Relaxed surfaces of Zr5Hg3 (I4/mcm)

Miller indices refer to the conventional cell with roughly a = 11.2 Å, c = 5.5 Å. A slab's termination, or an adsorbate's site, needn't be the most stable one. Unless it was free, the lattice is the bulk crystal's, which may come from another functional.

A (101) slab (12 Hg and 20 Zr atoms, net moment 3.9 μB), relaxed in RPBE:
32
Lattice="8.5454 0 0 0.9108 8.4967 0 0 0 24.2218" pbc="T T F"
Hg 2.314 1.88 7.902
Zr 1.62 4.797 7.979
Hg 6.647 0.709 8.063
Zr 7.353 6.153 8.394
Zr 5.137 3.274 8.579
Zr 1.692 7.715 8.692
Hg 4.18 6.142 8.757
Zr 8.072 3.129 9.256
Zr 4.088 0.313 9.882
Zr 2.974 3.762 10.613
Hg 9.124 5.577 10.713
Hg 1.349 1.263 10.782
Zr 6.181 5.447 10.884
Zr 8.046 8.377 11.068
Hg 5.645 2.459 11.373
Zr 3 6.962 11.674
Zr 8.277 3.172 12.548
Hg 5.633 7.674 12.849
Zr 3.232 1.756 13.154
Zr 5.097 4.687 13.338
Hg 0.472 0.374 13.44
Hg 2.154 4.556 13.509
Zr 8.304 6.372 13.609
Zr 6.279 1.324 14.34
Zr 3.205 7.005 14.966
Zr 1.04 2.419 15.529
Hg 7.098 3.991 15.465
Zr 6.141 6.86 15.643
Zr 3.925 3.98 15.828
Hg 3.72 0.928 16.158
Zr 1.112 5.337 16.243
Hg 8.964 8.254 16.32

A (101) slab with H added as an adsorbate (1 H, 12 Hg and 20 Zr atoms, net moment 3.8 μB), relaxed in RPBE with the first 16 atoms held:
33
Lattice="8.5454 0 0 0.9108 8.4967 0 0 0 24.2218" pbc="T T F"
Hg 2.314 1.88 6.652
Zr 1.621 4.797 6.729
Hg 6.648 0.709 6.813
Zr 7.353 6.154 7.145
Zr 5.137 3.274 7.329
Zr 1.693 7.715 7.442
Hg 4.18 6.143 7.507
Zr 8.073 3.129 8.006
Zr 4.088 0.313 8.631
Zr 2.974 3.762 9.363
Hg 1.349 1.263 9.532
Hg 9.124 5.577 9.463
Zr 6.181 5.447 9.635
Zr 8.046 8.377 9.818
Hg 5.645 2.459 10.123
Zr 3 6.962 10.424
Zr 8.28 3.163 11.293
Hg 5.635 7.673 11.61
Zr 3.234 1.764 11.916
Zr 5.088 4.682 12.082
Hg 0.482 0.379 12.191
Hg 2.15 4.547 12.294
Zr 8.317 6.377 12.344
Zr 6.284 1.347 13.089
Zr 3.211 6.991 13.71
Hg 7.085 3.993 14.207
Zr 1.051 2.421 14.298
Zr 6.162 6.847 14.401
Zr 3.935 3.997 14.635
Hg 3.729 0.905 14.885
Zr 1.065 5.378 15.016
Hg 8.954 8.291 15.048
H 2.102 3.66 15.648
